Relaxed structures from a DFT study of W on Nb's site at the top of the slip by 1/2[1-11] on (110) in Nb (Im-3m)

They can include metastable forms and reference structures, such as a clean host or a free molecule. Learned potentials proposed many of the starting structures, and made any amorphous part.

A guest at one site (Nb107W), relaxed in r2SCAN with the slip held:
108
Lattice="7.6295 -5.3949 0 1.9074 10.7897 0 -1.4305 0 21.1812" pbc="T T T"
Nb 5.721 -4.045 1.078
Nb 7.631 -1.352 1.083
Nb 1.91 -1.35 1.079
Nb 4.769 -1.35 1.08
Nb 0.958 1.347 1.077
Nb 3.816 1.349 1.088
Nb 6.674 1.348 1.088
Nb 2.862 4.047 1.089
Nb 8.582 4.046 1.078
Nb 5.72 4.051 1.091
Nb 1.905 6.743 1.085
Nb 4.765 6.746 1.082
Nb 3.814 -2.698 3.423
Nb 6.682 -2.701 3.423
Nb 0.002 -0.001 3.412
Nb 2.865 0.001 3.425
Nb 5.726 -0.004 3.434
Nb 1.91 2.698 3.432
Nb 4.768 2.699 3.439
Nb 7.628 2.698 3.431
Nb 0.951 5.395 3.428
Nb 3.808 5.399 3.437
Nb 6.674 5.395 3.424
Nb 2.855 8.094 3.425
Nb 5.723 -4.05 5.731
Nb 4.776 -1.358 5.749
Nb 7.636 -1.352 5.745
Nb 1.91 -1.347 5.735
Nb 0.954 1.339 5.749
Nb 8.585 4.056 5.75
Nb 1.899 6.75 5.749
Nb 6.676 1.34 5.757
Nb 3.823 1.351 5.755
Nb 5.713 4.044 5.756
Nb 2.858 4.057 5.76
Nb 4.761 6.75 5.753
W 0.004 0.007 8.027
Nb 6.7 -2.796 8.085
Nb 3.813 -2.703 8.081
Nb 5.726 -0.057 8.099
Nb 2.842 0.016 8.067
Nb 1.916 2.706 8.096
Nb 4.768 2.694 8.104
Nb 7.623 2.693 8.098
Nb 0.953 5.397 8.107
Nb 3.807 5.448 8.102
Nb 6.697 5.374 8.066
Nb 2.835 8.196 8.089
Nb 1.397 -0.014 10.532
Nb 8.147 5.397 10.528
Nb 5.242 -2.664 10.57
Nb 4.267 0.016 10.579
Nb 7.138 0.032 10.599
Nb 0.463 2.721 10.585
Nb 3.331 2.686 10.597
Nb 6.203 2.719 10.597
Nb 2.394 5.359 10.601
Nb 5.27 5.395 10.577
Nb 1.443 8.052 10.589
Nb 4.296 8.065 10.572
Nb 3.333 -1.352 12.926
Nb 6.19 -1.34 12.929
Nb 2.375 1.339 12.925
Nb -0.479 1.352 12.911
Nb 5.24 1.354 12.94
Nb 1.427 4.041 12.929
Nb 4.297 4.044 12.939
Nb 7.161 4.056 12.92
Nb 0.479 6.745 12.929
Nb 3.347 6.734 12.93
Nb 6.205 6.749 12.923
Nb 2.387 9.436 12.913
Nb 5.247 -2.697 15.239
Nb 1.43 0 15.236
Nb 4.287 0.002 15.248
Nb 7.149 0 15.25
Nb 0.48 2.696 15.242
Nb 5.249 5.394 15.246
Nb 8.108 5.394 15.234
Nb 1.429 8.092 15.24
Nb 4.29 8.092 15.24
Nb 3.34 2.697 15.255
Nb 6.197 2.699 15.253
Nb 2.387 5.394 15.251
Nb 3.336 -1.347 17.586
Nb 6.2 -1.349 17.591
Nb -0.475 1.348 17.583
Nb 5.245 1.35 17.6
Nb 2.383 1.351 17.592
Nb 1.431 4.046 17.594
Nb 4.29 4.047 17.599
Nb 7.153 4.044 17.589
Nb 0.477 6.742 17.591
Nb 3.338 6.744 17.59
Nb 6.201 6.743 17.585
Nb 2.383 9.441 17.581
Nb 5.246 -2.699 19.921
Nb 1.432 -0.001 19.923
Nb 4.291 0 19.93
Nb 7.15 0 19.931
Nb 0.477 2.696 19.927
Nb 3.338 2.699 19.936
Nb 6.198 2.699 19.932
Nb 2.382 5.396 19.931
Nb 5.246 5.396 19.927
Nb 8.109 5.393 19.92
Nb 1.43 8.093 19.924
Nb 4.293 8.093 19.921

A guest at one site (Nb107W), relaxed in r2SCAN with the slip held:
108
Lattice="7.6295 -5.3949 0 1.9074 10.7897 0 -1.4305 0 21.1812" pbc="T T T"
Nb 5.725 -4.049 1.087
Nb 7.633 -1.351 1.088
Nb 1.905 -1.346 1.088
Nb 4.769 -1.349 1.081
Nb 0.954 1.348 1.084
Nb 6.675 1.347 1.087
Nb 3.812 1.351 1.088
Nb 2.86 4.046 1.088
Nb 5.721 4.046 1.084
Nb 8.583 4.046 1.087
Nb 1.907 6.744 1.083
Nb 4.769 6.746 1.087
Nb 3.816 -2.694 3.431
Nb 6.675 -2.7 3.426
Nb 2.862 0.002 3.426
Nb 5.721 -0.003 3.431
Nb 4.772 2.698 3.428
Nb 7.632 2.699 3.43
Nb 0.954 5.395 3.428
Nb 3.813 5.393 3.43
Nb 6.673 5.395 3.427
Nb 2.861 8.093 3.428
Nb 0.012 0.02 3.456
Nb 1.896 2.678 3.456
Nb 5.753 -4.05 5.739
Nb 7.644 -1.387 5.741
Nb 1.893 -1.31 5.741
Nb 4.769 -1.349 5.743
W 0.954 1.348 5.741
Nb 6.674 1.343 5.739
Nb 3.784 1.351 5.739
Nb 2.862 4.046 5.74
Nb 5.722 4.046 5.743
Nb 8.582 4.046 5.74
Nb 1.907 6.744 5.742
Nb 4.769 6.749 5.74
Nb 0.009 0.02 8.048
Nb 1.899 2.678 8.048
Nb 3.811 -2.694 8.077
Nb 6.677 -2.697 8.08
Nb 2.861 0 8.081
Nb 5.725 -0.004 8.077
Nb 4.771 2.693 8.081
Nb 7.631 2.7 8.081
Nb 0.955 5.391 8.081
Nb 3.813 5.392 8.081
Nb 6.673 5.399 8.081
Nb 2.86 8.096 8.082
Nb 5.24 -2.699 10.585
Nb 1.434 0.002 10.575
Nb 4.298 0.002 10.585
Nb 7.153 0 10.582
Nb 0.474 2.694 10.574
Nb 3.335 2.697 10.572
Nb 6.201 2.699 10.582
Nb 2.382 5.394 10.583
Nb 5.243 5.395 10.583
Nb 8.109 5.394 10.572
Nb 1.432 8.093 10.584
Nb 4.291 8.093 10.582
Nb 6.2 -1.351 12.928
Nb 3.337 -1.346 12.929
Nb -0.476 1.346 12.925
Nb 5.245 1.35 12.927
Nb 2.383 1.351 12.925
Nb 1.431 4.045 12.926
Nb 4.291 4.046 12.927
Nb 7.154 4.046 12.926
Nb 0.477 6.742 12.929
Nb 3.338 6.744 12.929
Nb 6.2 6.743 12.927
Nb 2.384 9.442 12.926
Nb 5.246 -2.698 15.246
Nb 1.43 0.001 15.246
Nb 4.291 0 15.246
Nb 7.153 -0.001 15.247
Nb 0.477 2.697 15.246
Nb 3.338 2.698 15.245
Nb 6.199 2.696 15.247
Nb 2.385 5.395 15.247
Nb 5.246 5.395 15.246
Nb 8.106 5.395 15.246
Nb 1.43 8.092 15.246
Nb 4.292 8.093 15.248
Nb 3.338 -1.348 17.592
Nb 6.199 -1.35 17.592
Nb -0.477 1.349 17.594
Nb 2.383 1.349 17.592
Nb 5.246 1.349 17.592
Nb 1.431 4.046 17.592
Nb 4.292 4.046 17.592
Nb 7.153 4.046 17.592
Nb 0.477 6.743 17.592
Nb 3.337 6.743 17.593
Nb 6.199 6.743 17.592
Nb 2.384 9.442 17.593
Nb 5.246 -2.698 19.932
Nb 1.43 0.001 19.932
Nb 4.293 0.001 19.927
Nb 7.152 -0.001 19.931
Nb 0.478 2.699 19.93
Nb 3.338 2.697 19.93
Nb 6.199 2.697 19.93
Nb 2.384 5.395 19.93
Nb 5.246 5.395 19.93
Nb 8.105 5.393 19.929
Nb 1.43 8.093 19.931
Nb 4.291 8.092 19.927

A guest at one site (Nb107W), relaxed in r2SCAN with the slip held:
108
Lattice="7.6295 -5.3949 0 1.9074 10.7897 0 -1.4305 0 21.1812" pbc="T T T"
Nb 5.722 -4.047 1.084
Nb 4.768 -1.351 1.087
Nb 1.908 -1.349 1.085
Nb 7.63 -1.348 1.085
Nb 0.941 1.33 1.117
Nb 3.817 1.35 1.086
Nb 6.677 1.35 1.086
Nb 2.859 4.045 1.087
Nb 5.719 4.046 1.085
Nb 8.595 4.065 1.116
Nb 1.908 6.743 1.085
Nb 4.77 6.746 1.087
Nb 3.815 -2.697 3.422
Nb 6.688 -2.736 3.422
W 0 0 3.422
Nb 2.824 0 3.422
Nb 5.719 -0.006 3.424
Nb 1.908 2.698 3.424
Nb 4.769 2.698 3.424
Nb 7.628 2.697 3.423
Nb 0.953 5.394 3.423
Nb 3.818 5.401 3.424
Nb 6.713 5.395 3.421
Nb 2.848 8.131 3.422
Nb 5.722 -4.045 5.735
Nb 4.768 -1.351 5.731
Nb 1.908 -1.35 5.735
Nb 7.63 -1.348 5.734
Nb 0.942 1.331 5.707
Nb 3.817 1.349 5.735
Nb 6.678 1.351 5.735
Nb 2.858 4.044 5.735
Nb 5.72 4.046 5.734
Nb 8.595 4.064 5.706
Nb 1.907 6.742 5.733
Nb 4.769 6.745 5.731
Nb 3.814 -2.698 8.08
Nb 6.682 -2.698 8.078
Nb 0.001 0 8.079
Nb 2.858 0.001 8.077
Nb 5.721 -0.002 8.078
Nb 1.908 2.698 8.078
Nb 4.769 2.698 8.081
Nb 7.63 2.697 8.078
Nb 0.953 5.395 8.082
Nb 3.815 5.397 8.077
Nb 6.68 5.394 8.076
Nb 2.854 8.092 8.077
Nb 5.246 -2.697 10.582
Nb 1.431 -0.001 10.582
Nb 4.293 0.001 10.582
Nb 7.152 0 10.583
Nb 0.478 2.698 10.581
Nb 3.338 2.697 10.583
Nb 6.198 2.698 10.583
Nb 2.385 5.395 10.583
Nb 5.244 5.395 10.582
Nb 8.105 5.395 10.581
Nb 1.429 8.092 10.581
Nb 4.292 8.093 10.581
Nb 3.338 -1.349 12.929
Nb 6.199 -1.35 12.93
Nb -0.477 1.348 12.929
Nb 2.384 1.348 12.929
Nb 5.245 1.348 12.931
Nb 1.431 4.046 12.93
Nb 4.291 4.047 12.93
Nb 7.152 4.047 12.93
Nb 0.477 6.744 12.93
Nb 3.338 6.745 12.93
Nb 6.199 6.744 12.93
Nb 2.384 9.442 12.928
Nb 5.246 -2.698 15.249
Nb 1.43 0.001 15.249
Nb 4.292 0 15.249
Nb 7.152 0 15.248
Nb 0.477 2.697 15.248
Nb 3.338 2.697 15.249
Nb 6.199 2.697 15.249
Nb 2.384 5.395 15.249
Nb 5.246 5.394 15.249
Nb 8.107 5.395 15.25
Nb 1.43 8.093 15.249
Nb 4.291 8.093 15.249
Nb 3.338 -1.348 17.592
Nb 6.2 -1.35 17.596
Nb 2.384 1.348 17.596
Nb 5.246 1.348 17.595
Nb -0.476 1.35 17.595
Nb 1.431 4.046 17.595
Nb 4.292 4.046 17.596
Nb 7.152 4.045 17.595
Nb 0.477 6.744 17.595
Nb 3.337 6.743 17.592
Nb 6.199 6.744 17.598
Nb 2.384 9.441 17.598
Nb 5.25 -2.701 19.934
Nb 1.427 0.003 19.935
Nb 4.291 -0.001 19.934
Nb 7.152 0 19.93
Nb 0.476 2.696 19.935
Nb 3.337 2.698 19.93
Nb 6.199 2.698 19.935
Nb 2.385 5.396 19.934
Nb 5.249 5.392 19.934
Nb 8.107 5.395 19.932
Nb 1.426 8.095 19.934
Nb 4.292 8.092 19.928

A guest at one site (Nb107W), relaxed in r2SCAN with the slip held:
108
Lattice="7.6295 -5.3949 0 1.9074 10.7897 0 -1.4305 0 21.1812" pbc="T T T"
Nb 5.764 -4.046 1.079
Nb 7.643 -1.387 1.08
Nb 1.895 -1.31 1.08
Nb 4.769 -1.349 1.08
W 0.954 1.349 1.081
Nb 3.773 1.349 1.08
Nb 6.671 1.344 1.08
Nb 2.862 4.048 1.081
Nb 5.721 4.046 1.08
Nb 8.582 4.044 1.079
Nb 1.907 6.744 1.08
Nb 4.773 6.749 1.079
Nb 3.817 -2.696 3.415
Nb 6.675 -2.697 3.418
Nb 0.013 0.018 3.386
Nb 2.861 0 3.419
Nb 5.72 -0.002 3.415
Nb 1.895 2.68 3.386
Nb 4.77 2.698 3.418
Nb 7.632 2.699 3.417
Nb 0.953 5.396 3.418
Nb 3.813 5.393 3.417
Nb 6.674 5.393 3.417
Nb 2.862 8.092 3.418
Nb 5.726 -4.049 5.732
Nb 7.634 -1.351 5.732
Nb 1.903 -1.346 5.732
Nb 4.768 -1.349 5.736
Nb 0.953 1.349 5.733
Nb 6.675 1.347 5.732
Nb 3.81 1.351 5.732
Nb 2.861 4.046 5.732
Nb 5.722 4.046 5.736
Nb 8.584 4.047 5.732
Nb 1.908 6.744 5.736
Nb 4.769 6.745 5.732
Nb 3.814 -2.698 8.083
Nb 6.678 -2.699 8.078
Nb -0.001 -0.001 8.081
Nb 2.86 0.001 8.078
Nb 5.722 -0.001 8.084
Nb 1.908 2.7 8.082
Nb 4.768 2.697 8.08
Nb 7.629 2.697 8.081
Nb 0.954 5.396 8.081
Nb 3.815 5.395 8.082
Nb 6.676 5.394 8.08
Nb 2.86 8.093 8.081
Nb 5.246 -2.697 10.583
Nb 1.43 -0.001 10.583
Nb 4.291 0 10.584
Nb 7.153 0 10.585
Nb 0.476 2.697 10.585
Nb 3.338 2.698 10.584
Nb 6.198 2.697 10.585
Nb 2.385 5.395 10.586
Nb 5.246 5.396 10.584
Nb 8.106 5.394 10.585
Nb 1.43 8.091 10.585
Nb 4.292 8.093 10.585
Nb 3.338 -1.349 12.932
Nb 6.199 -1.349 12.932
Nb -0.476 1.349 12.933
Nb 2.383 1.349 12.932
Nb 5.245 1.349 12.932
Nb 1.431 4.046 12.932
Nb 4.292 4.046 12.932
Nb 7.153 4.046 12.932
Nb 0.477 6.743 12.932
Nb 3.337 6.743 12.932
Nb 6.2 6.744 12.932
Nb 2.383 9.441 12.932
Nb 4.292 0.001 15.249
Nb 4.291 8.092 15.249
Nb 5.246 -2.698 15.254
Nb 1.43 0 15.254
Nb 7.153 -0.001 15.252
Nb 0.479 2.698 15.252
Nb 3.338 2.698 15.252
Nb 6.199 2.698 15.251
Nb 2.384 5.395 15.251
Nb 5.246 5.395 15.252
Nb 8.105 5.394 15.251
Nb 1.43 8.093 15.252
Nb 6.204 -1.351 17.599
Nb 3.338 -1.348 17.593
Nb -0.476 1.348 17.597
Nb 5.244 1.347 17.599
Nb 2.381 1.352 17.6
Nb 1.43 4.045 17.6
Nb 4.291 4.046 17.595
Nb 7.152 4.047 17.599
Nb 0.477 6.743 17.595
Nb 3.339 6.746 17.598
Nb 6.203 6.74 17.599
Nb 2.38 9.443 17.599
Nb 5.244 -2.698 19.93
Nb 1.432 -0.001 19.931
Nb 4.29 -0.002 19.935
Nb 7.152 0.001 19.932
Nb 3.34 2.699 19.932
Nb 6.201 2.7 19.932
Nb 2.382 5.393 19.933
Nb 5.244 5.395 19.931
Nb 1.431 8.091 19.932
Nb 4.293 8.094 19.935
Nb 0.464 2.678 19.964
Nb 8.12 5.413 19.964

A guest at one site (Nb107W), relaxed in r2SCAN with the slip held:
108
Lattice="7.6295 -5.3949 0 1.9074 10.7897 0 -1.4305 0 21.1812" pbc="T T T"
Nb 1.921 -1.331 1.043
Nb 3.802 1.33 1.044
Nb 5.724 -4.044 1.071
Nb 7.628 -1.35 1.072
Nb 4.77 -1.349 1.076
Nb 0.952 1.349 1.076
Nb 6.678 1.349 1.074
Nb 2.86 4.047 1.074
Nb 5.72 4.044 1.073
Nb 8.581 4.046 1.074
Nb 1.909 6.746 1.073
Nb 4.769 6.743 1.074
Nb 3.811 -2.696 3.415
Nb 6.676 -2.697 3.422
Nb 0.003 -0.003 3.415
Nb 2.861 0 3.417
Nb 5.719 0.003 3.415
Nb 1.911 2.695 3.415
Nb 4.768 2.697 3.415
Nb 7.63 2.698 3.42
Nb 0.953 5.394 3.416
Nb 3.815 5.395 3.419
Nb 6.676 5.396 3.415
Nb 2.861 8.093 3.414
Nb 5.722 -4.047 5.739
Nb 1.907 -1.35 5.736
Nb 4.768 -1.349 5.733
Nb 7.63 -1.348 5.739
Nb 0.954 1.349 5.733
Nb 3.816 1.349 5.736
Nb 6.675 1.349 5.736
Nb 2.861 4.045 5.736
Nb 5.721 4.046 5.736
Nb 8.584 4.047 5.736
Nb 1.908 6.744 5.736
Nb 4.768 6.745 5.735
Nb 3.815 -2.697 8.084
Nb 6.676 -2.697 8.084
Nb 0.001 0 8.084
Nb 2.861 0 8.083
Nb 5.721 0 8.083
Nb 1.908 2.697 8.084
Nb 4.769 2.697 8.084
Nb 7.629 2.698 8.084
Nb 0.954 5.395 8.084
Nb 3.815 5.394 8.084
Nb 6.675 5.395 8.084
Nb 2.861 8.092 8.085
Nb 5.245 -2.697 10.587
Nb 1.431 0 10.587
Nb 4.291 0 10.587
Nb 7.153 0 10.587
Nb 0.477 2.697 10.587
Nb 3.338 2.698 10.586
Nb 6.199 2.697 10.587
Nb 2.384 5.396 10.587
Nb 5.245 5.395 10.587
Nb 8.107 5.395 10.588
Nb 1.43 8.092 10.587
Nb 4.291 8.093 10.587
Nb 3.337 -1.349 12.937
Nb 6.199 -1.348 12.932
Nb -0.476 1.349 12.938
Nb 2.385 1.35 12.935
Nb 5.245 1.348 12.935
Nb 1.431 4.045 12.936
Nb 4.291 4.046 12.935
Nb 7.153 4.046 12.935
Nb 0.478 6.744 12.935
Nb 3.337 6.744 12.935
Nb 6.198 6.742 12.932
Nb 2.383 9.441 12.935
Nb 5.245 -2.698 15.249
Nb 1.43 0 15.254
Nb 4.288 0.003 15.256
Nb 7.152 -0.001 15.256
Nb 0.481 2.696 15.256
Nb 3.338 2.696 15.257
Nb 6.199 2.697 15.251
Nb 2.384 5.395 15.252
Nb 5.246 5.396 15.255
Nb 8.11 5.392 15.255
Nb 1.431 8.093 15.256
Nb 4.288 8.095 15.256
Nb 6.197 -1.35 17.6
Nb 3.339 -1.349 17.595
Nb -0.479 1.349 17.595
Nb 2.371 1.331 17.628
Nb 5.248 1.349 17.597
Nb 1.43 4.047 17.597
Nb 4.29 4.044 17.598
Nb 7.151 4.046 17.597
Nb 0.479 6.746 17.598
Nb 3.339 6.743 17.596
Nb 6.2 6.745 17.599
Nb 2.397 9.46 17.627
Nb 5.245 -2.697 19.926
W 1.431 0 19.926
Nb 4.251 0 19.926
Nb 7.149 -0.005 19.926
Nb 0.49 2.659 19.926
Nb 3.34 2.699 19.926
Nb 6.199 2.697 19.926
Nb 2.384 5.395 19.926
Nb 5.249 5.4 19.926
Nb 8.147 5.395 19.926
Nb 1.429 8.091 19.926
Nb 4.278 8.131 19.926
